Relaxed crystal structures

MnAsO4 (C2/c), relaxed in r2SCAN:
{"group": "C2/c", "cell": {"a": 5.501, "b": 7.92, "c": 6.522, "beta": 95.83}, "sites": [["Mn", "4a", 0, 0, 0], ["As", "4e", 0, 0.3478, 0.25], ["O", "8f", 0.0009, 0.2352, 0.0328], ["O", "8f", 0.2511, 0.4763, 0.2652]]}

BaMnO2 (Ima2), relaxed in r2SCAN:
{"group": "Ima2", "cell": {"a": 5.787, "b": 8.131, "c": 5.81}, "sites": [["Mn", "4b", 0.25, 0.1274, 0], ["Ba", "4b", 0.25, 0.6272, 0.9776], ["O", "4a", 0, 0, 0.1558], ["O", "4b", 0.25, 0.3541, 0.1544]]}
